Relaxed structures from a DFT study of Ge on B's site at the coherent twin boundary on (111) in BAs (F-43m); a rotation twin

They can include metastable forms, forms that only their symmetry keeps from distorting, and reference structures, such as a clean host or a free molecule. Many lattices were held, and may come from another functional. Learned potentials proposed many of the starting structures, and made any amorphous part.

A periodic cell with the fault and a point defect at one site (144 As, 143 B and 1 Ge atoms, charge +1), relaxed in r2SCAN:
288
Lattice="10.1538 -5.8623 0 0 11.7246 0 0 0 33.2042" pbc="T T T"
As 5.077 -2.932 2.043
As 8.462 -2.932 2.043
As 0 -0.001 2.045
As 3.385 0 2.045
As 6.769 -0.001 2.045
As 1.693 2.93 2.045
As 5.077 2.93 2.045
As 8.461 2.93 2.043
As 0 5.862 2.043
As 3.385 5.862 2.045
As 6.769 5.862 2.044
As 1.692 8.793 2.044
B 6.769 -3.909 2.73
B 1.693 -0.977 2.733
B 5.077 -0.978 2.733
B 8.462 -0.978 2.732
B 0 1.954 2.733
B 3.385 1.954 2.734
B 6.769 1.954 2.733
B 1.693 4.885 2.733
B 5.077 4.885 2.733
B 8.461 4.884 2.732
B 0 7.816 2.73
B 3.385 7.817 2.732
As 6.77 -3.909 4.798
As 1.693 -0.978 4.804
As 5.077 -0.978 4.804
As 8.462 -0.978 4.802
As 0 1.954 4.804
As 3.385 1.953 4.805
As 6.77 1.954 4.804
As 1.692 4.885 4.804
As 5.077 4.885 4.804
As 8.461 4.884 4.802
As 0 7.816 4.798
As 3.385 7.817 4.802
B 8.46 -4.885 5.489
B 3.385 -1.954 5.493
B 6.77 -1.957 5.489
B 1.692 0.976 5.493
B 5.077 0.976 5.493
B 8.464 0.977 5.489
B 0 3.908 5.493
B 3.385 3.908 5.493
B 6.769 3.908 5.493
B 1.691 6.841 5.489
B 5.079 6.841 5.489
B 0 9.768 5.489
As 3.385 -1.955 7.563
As 6.772 -1.959 7.556
As 1.691 0.975 7.563
As 5.079 0.975 7.563
As 8.466 0.977 7.556
As 0 3.908 7.563
As 3.385 3.91 7.563
As 6.77 3.908 7.563
As 10.152 3.904 7.556
As 1.69 6.843 7.556
As 5.08 6.843 7.556
As 8.457 6.839 7.556
B 6.779 -0.006 8.237
B 3.385 5.873 8.237
B 10.144 5.856 8.237
B 5.079 -2.93 8.254
B 8.463 -2.934 8.254
B 3.385 -0.002 8.254
B 1.692 2.931 8.254
B 5.078 2.931 8.254
B 8.461 2.929 8.254
B 0.003 5.862 8.254
B 6.767 5.862 8.254
B 1.691 8.795 8.254
As 5.08 -2.929 10.348
As 8.462 -2.935 10.348
As 3.385 -0.009 10.348
As 6.793 -0.014 10.32
As 1.685 2.935 10.349
As 5.085 2.935 10.348
As 8.462 2.927 10.348
As 10.131 5.849 10.32
As 0.004 5.864 10.348
As 3.385 5.889 10.321
As 6.766 5.864 10.348
As 1.69 8.795 10.349
B 6.773 -1.959 11.049
B 1.666 0.961 11.002
B 5.103 0.961 11.002
B 8.467 0.975 11.049
B 3.385 3.938 11.002
B 10.15 3.903 11.049
B 1.69 6.845 11.049
B 5.079 6.845 11.049
B 8.456 6.838 11.049
B 10.15 -1.952 11.05
B 6.773 3.91 11.05
B 3.385 9.766 11.05
As 1.497 0.864 13.045
As 5.273 0.864 13.046
As 3.385 4.134 13.046
As 6.793 -1.98 13.124
As 10.152 -1.953 13.12
As 8.496 0.969 13.124
As 6.771 3.909 13.12
As 10.13 3.882 13.124
As 8.428 6.831 13.124
As 1.682 6.872 13.124
As 5.088 6.872 13.124
As 3.385 9.768 13.12
B 6.769 -3.908 13.828
B 10.096 -3.906 13.826
B 5.103 -1.029 13.826
B 8.466 -0.98 13.826
Ge 3.384 1.954 13.827
B 6.827 1.956 13.826
B 1.661 4.934 13.826
B 5.108 4.934 13.826
B 8.457 4.882 13.826
B 0 7.816 13.828
B 3.385 7.822 13.826
B 1.666 10.696 13.826
As 6.769 -3.908 15.903
As 10.147 -3.914 15.905
As 5.085 -0.98 15.905
As 8.465 -0.979 15.9
As 6.776 1.949 15.905
As 1.693 4.894 15.905
As 5.076 4.894 15.905
As 8.458 4.883 15.9
As 0 7.816 15.903
As 3.384 7.82 15.9
As 1.684 10.744 15.905
As 3.384 1.954 16.145
B 8.459 -2.93 16.597
B 3.384 -0.04 16.641
B 6.774 -0.003 16.597
B 10.152 0.001 16.597
B 8.463 2.932 16.597
B 1.657 2.951 16.641
B 5.111 2.951 16.641
B 3.384 5.868 16.597
B 6.771 5.863 16.597
B 10.149 5.859 16.597
B 1.692 8.791 16.597
B 5.077 8.791 16.597
As 8.459 -2.93 18.672
As 3.384 -0.023 18.705
As 6.771 -0.001 18.671
As 10.152 0.002 18.672
As 1.672 2.943 18.705
As 5.096 2.943 18.705
As 8.464 2.932 18.672
As 3.385 5.865 18.671
As 6.771 5.864 18.672
As 10.152 5.861 18.671
As 1.692 8.791 18.672
As 5.077 8.791 18.672
B 8.462 -4.884 19.361
B 6.767 -1.955 19.361
B 10.139 -1.946 19.378
B 1.688 0.975 19.367
B 5.081 0.974 19.367
B 8.461 0.979 19.361
B 3.384 3.913 19.367
B 6.783 3.916 19.378
B 1.691 6.838 19.361
B 5.078 6.838 19.361
B 0.001 9.77 19.361
B 3.384 9.754 19.378
As 8.461 -4.885 21.434
As 6.768 -1.954 21.434
As 10.147 -1.95 21.443
As 1.69 0.976 21.438
As 5.078 0.976 21.438
As 8.461 0.978 21.434
As 3.384 3.91 21.438
As 6.775 3.912 21.443
As 1.692 6.839 21.434
As 5.077 6.839 21.434
As 0 9.77 21.434
As 3.384 9.763 21.443
B 6.769 -3.908 22.121
B 10.151 -3.907 22.123
B 5.076 -0.979 22.123
B 8.457 -0.975 22.126
B 3.384 1.954 22.121
B 6.771 1.955 22.123
B 1.69 4.886 22.123
B 5.078 4.886 22.123
B 8.465 4.887 22.126
B 0 7.816 22.121
B 3.384 7.812 22.126
B 1.692 10.746 22.123
As 6.769 -3.908 24.191
As 1.691 -0.977 24.192
As 5.077 -0.977 24.193
As 8.459 -0.976 24.194
As -0.001 1.954 24.193
As 3.384 1.954 24.191
As 6.769 1.954 24.193
As 1.692 4.886 24.193
As 5.077 4.886 24.193
As 8.463 4.886 24.194
As 0 7.816 24.191
As 3.384 7.814 24.194
B 5.076 -2.932 24.881
B 8.461 -2.931 24.881
B 0 0 24.882
B 3.384 0 24.88
B 6.768 0 24.882
B 1.692 2.931 24.88
B 5.077 2.931 24.88
B 8.462 2.931 24.881
B -0.001 5.863 24.881
B 3.384 5.862 24.882
B 6.769 5.863 24.881
B 1.692 8.793 24.881
As 5.077 -2.931 26.973
As 8.461 -2.931 26.972
As 0 0 26.973
As 3.384 0 26.972
As 6.769 0 26.973
As 1.692 2.931 26.972
As 5.077 2.931 26.972
As 8.461 2.931 26.973
As 0 5.862 26.973
As 3.384 5.862 26.973
As 6.769 5.862 26.973
As 1.692 8.793 26.972
B 6.769 -3.908 27.665
B 1.692 -0.977 27.665
B 5.077 -0.977 27.665
B 8.461 -0.977 27.665
B 0 1.954 27.665
B 3.384 1.954 27.664
B 6.769 1.954 27.665
B 1.692 4.885 27.665
B 5.077 4.885 27.665
B 8.461 4.885 27.665
B 0 7.816 27.665
B 3.384 7.816 27.665
As 6.769 -3.908 29.732
As 1.692 -0.977 29.732
As 5.076 -0.977 29.732
As 8.461 -0.977 29.732
As 0 1.954 29.732
As 3.384 1.954 29.732
As 6.769 1.954 29.732
As 1.692 4.885 29.732
As 5.077 4.885 29.732
As 8.461 4.885 29.732
As 0 7.816 29.732
As 3.384 7.817 29.732
B 8.461 -4.886 30.42
B 3.384 -1.954 30.42
B 6.769 -1.954 30.42
B 1.692 0.977 30.42
B 5.077 0.977 30.42
B 8.461 0.977 30.42
B 0 3.908 30.42
B 3.384 3.908 30.42
B 6.769 3.908 30.42
B 1.692 6.839 30.42
B 5.077 6.839 30.42
B 0 9.77 30.42
As 8.461 -4.886 32.49
As 3.384 -1.954 32.49
As 6.769 -1.954 32.49
As 1.692 0.977 32.49
As 5.077 0.977 32.49
As 8.461 0.976 32.49
As 0 3.908 32.49
As 3.384 3.908 32.49
As 6.769 3.908 32.49
As 1.692 6.839 32.49
As 5.077 6.839 32.49
As 0 9.77 32.49
B 5.077 -2.931 33.178
B 8.462 -2.932 33.178
B 0 0 33.179
B 3.385 0 33.179
B 6.769 0 33.179
B 1.692 2.931 33.179
B 5.077 2.931 33.179
B 8.461 2.931 33.178
B 0 5.862 33.178
B 3.385 5.862 33.179
B 6.769 5.862 33.178
B 1.692 8.794 33.178

A periodic cell with the fault and a point defect at one site (144 As, 143 B and 1 Ge atoms, charge +1), relaxed in r2SCAN:
288
Lattice="10.1538 -5.8623 0 0 11.7246 0 0 0 33.2042" pbc="T T T"
As 8.427 -2.924 2.048
As 3.384 -0.227 1.969
As 6.771 -0.001 2.045
As 10.13 0.025 2.048
As 8.495 2.939 2.049
As 1.496 3.044 1.969
As 5.272 3.044 1.969
As 3.384 5.864 2.045
As 6.793 5.887 2.048
As 10.152 5.861 2.045
As 1.682 8.76 2.048
As 5.087 8.76 2.048
Ge 3.384 1.954 2.75
B 6.769 -3.909 2.752
B 10.096 -3.911 2.751
B 5.108 -1.026 2.751
B 8.456 -0.975 2.75
B 6.826 1.952 2.751
B 1.666 4.936 2.751
B 5.103 4.936 2.751
B 8.466 4.888 2.75
B 0 7.816 2.752
B 3.384 7.811 2.75
B 1.661 10.699 2.751
As 6.769 -3.909 4.827
As 10.146 -3.903 4.83
As 5.075 -0.986 4.83
As 8.457 -0.975 4.825
As 6.776 1.959 4.83
As 1.684 4.888 4.83
As 5.085 4.888 4.83
As 8.465 4.887 4.825
As -0.001 7.816 4.827
As 3.384 7.812 4.825
As 1.693 10.738 4.83
As 3.384 1.954 5.068
B 6.771 -1.956 5.521
B 10.148 -1.951 5.521
B 8.463 0.976 5.521
B 6.774 3.911 5.522
B 10.152 3.907 5.521
B 1.692 6.841 5.521
B 5.077 6.841 5.521
B 8.459 6.838 5.521
B 3.384 9.764 5.522
B 1.657 0.957 5.564
B 5.112 0.957 5.564
B 3.384 3.948 5.565
As 6.77 -1.956 7.595
As 10.151 -1.953 7.594
As 1.672 0.966 7.627
As 5.096 0.966 7.627
As 8.463 0.976 7.595
As 3.384 3.93 7.627
As 6.771 3.909 7.594
As 10.151 3.906 7.595
As 1.691 6.841 7.595
As 5.077 6.841 7.595
As 8.459 6.838 7.595
As 3.384 9.768 7.594
B 5.078 -2.931 8.284
B 8.461 -2.933 8.284
B 3.384 -0.005 8.29
B 6.783 -0.008 8.302
B 1.688 2.933 8.29
B 5.081 2.933 8.291
B 8.461 2.929 8.284
B 0.001 5.863 8.284
B 3.384 5.878 8.302
B 6.767 5.863 8.284
B 10.139 5.854 8.302
B 1.69 8.794 8.284
As 5.078 -2.931 10.378
As 8.462 -2.933 10.379
As 3.384 -0.002 10.383
As 6.775 -0.004 10.388
As 1.69 2.932 10.383
As 5.079 2.932 10.383
As 8.461 2.93 10.379
As 0.001 5.862 10.379
As 3.384 5.869 10.388
As 6.768 5.862 10.379
As 10.147 5.858 10.389
As 1.691 8.794 10.379
B 6.77 -1.957 11.075
B 10.152 -1.954 11.073
B 1.69 0.976 11.073
B 5.078 0.976 11.073
B 8.464 0.977 11.075
B 3.384 3.91 11.073
B 6.77 3.909 11.073
B 10.152 3.905 11.075
B 1.69 6.842 11.075
B 5.078 6.842 11.075
B 8.458 6.839 11.075
B 3.384 9.769 11.073
As 8.46 -4.885 13.142
As 3.385 -1.955 13.14
As 6.769 -1.956 13.142
As 1.692 0.977 13.14
As 5.077 0.977 13.141
As 8.463 0.977 13.142
As -0.001 3.908 13.14
As 3.385 3.908 13.141
As 6.77 3.908 13.14
As 1.691 6.84 13.142
As 5.078 6.84 13.142
As 0 9.769 13.142
B 6.769 -3.908 13.831
B 1.692 -0.978 13.827
B 5.077 -0.978 13.827
B 8.461 -0.977 13.828
B -0.001 1.954 13.827
B 3.384 1.954 13.827
B 6.769 1.954 13.827
B 1.692 4.885 13.827
B 5.077 4.885 13.827
B 8.461 4.885 13.828
B 0 7.816 13.831
B 3.384 7.816 13.828
As 6.769 -3.908 15.9
As 1.692 -0.977 15.898
As 5.077 -0.977 15.898
As 8.461 -0.977 15.898
As 0 1.954 15.898
As 3.385 1.954 15.898
As 6.769 1.954 15.898
As 1.692 4.885 15.898
As 5.077 4.885 15.898
As 8.462 4.885 15.898
As 0 7.816 15.9
As 3.385 7.816 15.898
B 5.077 -2.931 16.586
B 8.462 -2.931 16.586
B 0 0 16.585
B 3.385 0 16.585
B 6.769 0 16.585
B 1.692 2.931 16.585
B 5.077 2.931 16.585
B 8.461 2.931 16.586
B 0 5.862 16.586
B 3.385 5.862 16.585
B 6.769 5.862 16.586
B 1.693 8.793 16.586
As 5.077 -2.931 18.656
As 8.462 -2.931 18.656
As 0 0 18.656
As 3.385 0 18.656
As 6.769 0 18.656
As 1.693 2.931 18.656
As 5.077 2.931 18.656
As 8.462 2.931 18.656
As 0 5.862 18.656
As 3.385 5.862 18.656
As 6.769 5.862 18.656
As 1.693 8.793 18.656
B 8.462 -4.885 19.344
B 3.385 -1.954 19.344
B 6.769 -1.954 19.344
B 1.692 0.977 19.344
B 5.077 0.977 19.344
B 8.462 0.977 19.344
B 0 3.908 19.344
B 3.385 3.908 19.344
B 6.769 3.908 19.344
B 1.692 6.839 19.344
B 5.077 6.839 19.344
B 0 9.77 19.344
As 8.462 -4.885 21.414
As 3.385 -1.954 21.414
As 6.77 -1.954 21.414
As 1.693 0.977 21.414
As 5.077 0.977 21.414
As 8.462 0.977 21.414
As 0 3.908 21.414
As 3.385 3.908 21.414
As 6.77 3.908 21.414
As 1.693 6.839 21.414
As 5.077 6.839 21.414
As 0 9.771 21.414
B 6.769 -3.908 22.102
B 1.693 -0.977 22.102
B 5.077 -0.977 22.102
B 8.462 -0.977 22.102
B 0 1.954 22.102
B 3.385 1.954 22.102
B 6.769 1.954 22.102
B 1.692 4.885 22.102
B 5.077 4.885 22.102
B 8.462 4.885 22.102
B 0 7.816 22.102
B 3.385 7.816 22.102
As 6.77 -3.908 24.171
As 1.693 -0.977 24.171
As 5.077 -0.977 24.171
As 8.462 -0.977 24.171
As 0.001 1.954 24.171
As 3.385 1.954 24.171
As 6.77 1.955 24.171
As 1.692 4.885 24.171
As 5.078 4.885 24.171
As 8.462 4.885 24.171
As 0.001 7.816 24.171
As 3.385 7.817 24.171
B 5.078 -2.931 24.861
B 8.462 -2.931 24.861
B 0.001 0 24.859
B 3.385 0 24.861
B 6.769 0 24.859
B 1.693 2.931 24.861
B 5.077 2.931 24.862
B 8.462 2.931 24.861
B 0 5.862 24.861
B 3.385 5.861 24.859
B 6.769 5.862 24.861
B 1.692 8.793 24.861
As 0.002 0.001 26.949
As 6.768 0.001 26.949
As 3.385 5.86 26.949
As 5.077 -2.932 26.953
As 8.461 -2.931 26.953
As 3.385 0 26.953
As 1.693 2.931 26.953
As 5.077 2.931 26.954
As 8.462 2.931 26.953
As 0 5.862 26.953
As 6.77 5.862 26.953
As 1.692 8.793 26.953
B 6.77 -3.908 27.649
B 1.692 -0.977 27.647
B 5.078 -0.977 27.647
B 8.458 -0.975 27.644
B 0 1.954 27.647
B 3.385 1.954 27.65
B 6.769 1.954 27.647
B 1.693 4.885 27.647
B 5.077 4.885 27.647
B 8.465 4.887 27.644
B 0 7.816 27.649
B 3.385 7.812 27.644
As 6.769 -3.909 29.717
As 10.152 -3.908 29.713
As 5.077 -0.979 29.713
As 8.454 -0.973 29.707
As 3.385 1.954 29.718
As 6.771 1.955 29.713
As 1.69 4.886 29.713
As 5.079 4.886 29.713
As 8.469 4.889 29.707
As 0 7.816 29.717
As 3.385 7.808 29.707
As 1.692 10.745 29.713
B 8.462 -4.884 30.406
B 6.768 -1.954 30.407
B 10.144 -1.948 30.389
B 1.692 0.976 30.405
B 5.078 0.976 30.405
B 8.461 0.978 30.407
B 3.385 3.909 30.405
B 6.78 3.914 30.389
B 1.692 6.838 30.406
B 5.078 6.838 30.407
B 0.002 9.77 30.407
B 3.385 9.758 30.389
As 10.131 -1.941 32.45
As 6.792 3.921 32.45
As 3.384 9.744 32.45
As 8.462 -4.882 32.479
As 6.766 -1.955 32.479
As 1.685 0.972 32.477
As 5.084 0.972 32.477
As 8.46 0.98 32.479
As 3.384 3.917 32.477
As 1.69 6.837 32.479
As 5.079 6.837 32.479
As 0.003 9.769 32.479
B 3.385 -0.031 33.125
B 1.666 2.946 33.125
B 5.104 2.946 33.125
B 8.455 -2.93 33.174
B 6.773 -0.002 33.176
B 10.149 0.004 33.174
B 8.467 2.932 33.174
B 3.384 5.866 33.176
B 6.773 5.867 33.174
B 10.15 5.86 33.176
B 1.69 8.787 33.174
B 5.079 8.787 33.174

A periodic cell with the fault and a point defect at one site (144 As, 143 B and 1 Ge atoms, charge +1), relaxed in r2SCAN:
288
Lattice="10.1538 -5.8623 0 0 11.7246 0 0 0 33.2042" pbc="T T T"
As 5.074 -2.929 2.061
As 8.454 -2.928 2.066
As 3.392 0.006 2.066
As 6.769 0 2.064
As 1.7 2.935 2.066
As 5.081 2.933 2.061
As 8.463 2.923 2.066
As 0 5.859 2.061
As 3.385 5.862 2.064
As 6.763 5.868 2.066
As 1.691 8.785 2.066
As 0 0 2.306
B 6.764 -3.905 2.758
B 1.728 -0.997 2.802
B 5.079 -0.978 2.758
B 8.462 -0.975 2.758
B 0 1.995 2.802
B 3.39 1.957 2.758
B 6.768 1.953 2.758
B 1.693 4.888 2.758
B 5.075 4.885 2.758
B 8.427 4.865 2.802
B 0 7.811 2.758
B 3.387 7.815 2.758
As 6.767 -3.907 4.832
As 5.079 -0.978 4.833
As 8.461 -0.974 4.833
As 3.387 1.955 4.832
As 6.767 1.953 4.833
As 1.693 4.888 4.833
As 5.075 4.885 4.833
As 0 7.814 4.832
As 3.387 7.815 4.833
As 1.712 -0.988 4.866
As 0 1.977 4.866
As 8.442 4.874 4.866
B 8.458 -4.882 5.528
B 3.399 -1.962 5.538
B 6.771 -1.953 5.521
B 1.697 0.98 5.528
B 5.077 0.976 5.521
B 8.46 0.978 5.521
B 0 3.925 5.539
B 3.383 3.909 5.521
B 6.755 3.901 5.539
B 1.694 6.841 5.521
B 5.077 6.838 5.521
B 0 9.766 5.528
As 8.46 -4.884 7.598
As 3.391 -1.958 7.602
As 6.77 -1.954 7.593
As 1.694 0.978 7.598
As 5.077 0.977 7.593
As 8.461 0.978 7.593
As 0 3.916 7.603
As 3.384 3.908 7.593
As 6.763 3.905 7.603
As 1.693 6.84 7.593
As 5.077 6.839 7.593
As 0 9.769 7.598
B 5.081 -2.933 8.287
B 8.462 -2.929 8.284
B 0 0 8.282
B 3.387 -0.001 8.284
B 6.77 0 8.282
B 1.693 2.934 8.284
B 5.073 2.929 8.287
B 8.46 2.93 8.284
B 0 5.867 8.287
B 3.385 5.863 8.282
B 6.768 5.862 8.284
B 1.694 8.793 8.284
As 5.079 -2.932 10.377
As 8.462 -2.93 10.376
As 0 0 10.375
As 3.386 0 10.376
As 6.77 0 10.375
As 1.693 2.932 10.376
As 5.075 2.93 10.377
As 8.461 2.931 10.376
As 0 5.865 10.377
As 3.385 5.863 10.375
As 6.769 5.863 10.376
As 1.693 8.793 10.376
B 8.461 -4.885 11.068
B 3.386 -1.954 11.068
B 6.77 -1.953 11.069
B 1.693 0.977 11.068
B 5.077 0.977 11.069
B 8.461 0.977 11.069
B 0 3.909 11.068
B 3.384 3.909 11.069
B 6.769 3.908 11.068
B 1.693 6.84 11.069
B 5.077 6.839 11.069
B 0 9.771 11.068
As 8.462 -4.885 13.135
As 3.385 -1.954 13.136
As 6.77 -1.953 13.136
As 1.693 0.978 13.135
As 5.078 0.977 13.136
As 8.462 0.977 13.136
As 0 3.909 13.136
As 3.385 3.909 13.136
As 6.769 3.909 13.136
As 1.693 6.84 13.136
As 5.077 6.84 13.136
As 0 9.771 13.135
B 6.769 -3.908 13.822
B 1.693 -0.977 13.822
B 5.077 -0.977 13.823
B 8.462 -0.977 13.823
B 0 1.954 13.822
B 3.385 1.954 13.823
B 6.77 1.954 13.823
B 1.693 4.886 13.823
B 5.077 4.886 13.823
B 8.462 4.886 13.822
B 0 7.817 13.823
B 3.385 7.817 13.823
As 6.77 -3.907 15.893
As 1.693 -0.976 15.893
As 5.077 -0.976 15.893
As 8.462 -0.976 15.893
As 0.001 1.955 15.893
As 3.385 1.955 15.893
As 6.77 1.955 15.893
As 1.693 4.886 15.893
As 5.078 4.886 15.893
As 8.462 4.886 15.893
As 0.001 7.817 15.893
As 3.385 7.817 15.893
B 5.077 -2.93 16.581
B 8.462 -2.931 16.581
B 0 0.001 16.581
B 3.385 0.001 16.581
B 6.77 0.001 16.581
B 1.693 2.932 16.581
B 5.078 2.932 16.581
B 8.462 2.932 16.581
B 0 5.863 16.581
B 3.385 5.863 16.581
B 6.77 5.863 16.581
B 1.693 8.794 16.581
As 5.077 -2.931 18.651
As 8.462 -2.931 18.651
As 0.001 0.001 18.651
As 3.385 0.001 18.651
As 6.77 0.001 18.651
As 1.693 2.932 18.651
As 5.078 2.932 18.651
As 8.462 2.932 18.651
As 0.001 5.863 18.651
As 3.385 5.863 18.651
As 6.77 5.863 18.651
As 1.693 8.794 18.651
B 8.462 -4.885 19.34
B 3.385 -1.953 19.339
B 6.77 -1.954 19.339
B 1.693 0.978 19.34
B 5.077 0.978 19.339
B 8.462 0.977 19.339
B 0.001 3.908 19.339
B 3.385 3.909 19.339
B 6.77 3.909 19.339
B 1.693 6.84 19.339
B 5.078 6.84 19.339
B 0.001 9.771 19.34
As 8.462 -4.885 21.41
As 3.385 -1.954 21.409
As 6.77 -1.953 21.409
As 1.693 0.977 21.41
As 5.078 0.978 21.409
As 8.462 0.977 21.409
As 0.001 3.908 21.409
As 3.386 3.909 21.409
As 6.77 3.909 21.409
As 1.693 6.839 21.409
As 5.077 6.84 21.409
As 0.001 9.771 21.41
B 6.769 -3.908 22.098
B 1.693 -0.977 22.098
B 5.077 -0.976 22.097
B 8.462 -0.977 22.097
B 0 1.954 22.098
B 3.385 1.955 22.098
B 6.77 1.954 22.097
B 1.693 4.885 22.097
B 5.078 4.886 22.097
B 8.462 4.886 22.098
B 0.001 7.817 22.097
B 3.385 7.817 22.097
As 6.769 -3.907 24.167
As 1.693 -0.977 24.167
As 5.077 -0.976 24.165
As 8.462 -0.977 24.165
As 0.001 1.954 24.167
As 3.386 1.955 24.167
As 6.771 1.954 24.165
As 1.694 4.885 24.165
As 5.078 4.886 24.165
As 8.462 4.886 24.167
As 0.001 7.816 24.166
As 3.384 7.816 24.165
B 5.074 -2.929 24.853
B 8.462 -2.931 24.857
B 0 0 24.859
B 3.385 0 24.857
B 6.77 0 24.858
B 1.693 2.932 24.856
B 5.08 2.933 24.854
B 8.462 2.931 24.857
B 0.001 5.859 24.854
B 3.385 5.862 24.858
B 6.769 5.863 24.857
B 1.693 8.793 24.857
As 5.07 -2.927 26.942
As 8.46 -2.93 26.948
As 3.387 0.001 26.948
As 1.695 2.932 26.948
As 5.084 2.935 26.943
As 8.462 2.929 26.948
As 0 5.855 26.943
As 6.768 5.864 26.948
As 1.692 8.791 26.948
As 0 0 26.953
As 6.77 0 26.951
As 3.385 5.863 26.951
B 6.76 -3.902 27.63
B 1.694 -0.977 27.646
B 5.077 -0.975 27.647
B 8.461 -0.978 27.647
B 0.001 1.955 27.646
B 3.395 1.96 27.63
B 6.771 1.954 27.647
B 1.693 4.884 27.647
B 5.078 4.887 27.647
B 8.461 4.885 27.646
B 0 7.805 27.63
B 3.384 7.817 27.647
As 6.747 -3.895 29.688
As 1.7 -0.981 29.715
As 5.077 -0.974 29.716
As 8.459 -0.979 29.716
As 0 1.963 29.715
As 3.408 1.967 29.687
As 6.773 1.953 29.716
As 1.695 4.883 29.716
As 5.078 4.889 29.716
As 8.454 4.881 29.715
As 0 7.79 29.688
As 3.382 7.815 29.716
B 8.436 -4.87 30.362
B 3.389 -1.956 30.412
B 6.766 -1.949 30.411
B 1.719 0.992 30.362
B 5.083 0.979 30.411
B 8.46 0.972 30.411
B 0 3.913 30.412
B 3.389 3.913 30.411
B 6.766 3.906 30.412
B 1.694 6.834 30.411
B 5.071 6.841 30.411
B 0 9.741 30.362
As 8.266 -4.772 32.41
As 1.888 1.09 32.41
As 0 9.545 32.41
As 3.387 -1.955 32.485
As 6.746 -1.928 32.489
As 8.451 0.944 32.489
As 5.111 0.985 32.489
As 0 3.911 32.485
As 3.408 3.934 32.489
As 6.768 3.907 32.485
As 1.703 6.807 32.489
As 5.043 6.847 32.489
B 5.073 -2.928 33.191
B 8.435 -2.88 33.191
Ge 0 0.001 33.193
B 3.443 -0.002 33.191
B 6.77 0.001 33.193
B 5.082 2.935 33.191
B 8.431 2.883 33.191
B 1.719 2.983 33.191
B 0 5.857 33.191
B 3.385 5.863 33.193
B 6.712 5.86 33.191
B 1.724 8.746 33.191
